Relaxed crystal structures

Ga3S (R-3m), relaxed in r2SCAN+rVV10:
{"group": "R-3m", "cell": {"a": 3.513, "c": 20.259}, "sites": [["Ga", "3a", 0, 0, 0], ["Ga", "6c", 0, 0, 0.246], ["S", "3b", 0, 0, 0.5]]}

Ga3Se (R-3m), relaxed in r2SCAN+rVV10:
{"group": "R-3m", "cell": {"a": 3.65, "c": 20.373}, "sites": [["Ga", "3a", 0, 0, 0], ["Ga", "6c", 0, 0, 0.2497], ["Se", "3b", 0, 0, 0.5]]}

In3S (R-3m), relaxed in r2SCAN+rVV10:
{"group": "R-3m", "cell": {"a": 3.837, "c": 23.182}, "sites": [["In", "3a", 0, 0, 0], ["In", "6c", 0, 0, 0.2409], ["S", "3b", 0, 0, 0.5]]}

Ga3Te (R-3m), relaxed in r2SCAN+rVV10:
{"group": "R-3m", "cell": {"a": 3.895, "c": 20.118}, "sites": [["Ga", "3a", 0, 0, 0], ["Ga", "6c", 0, 0, 0.2566], ["Te", "3b", 0, 0, 0.5]]}

Ga3Te (R-3m), relaxed in PBEsol:
{"group": "R-3m", "cell": {"a": 3.884, "c": 20.045}, "sites": [["Ga", "3a", 0, 0, 0], ["Ga", "6c", 0, 0, 0.2567], ["Te", "3b", 0, 0, 0.5]]}
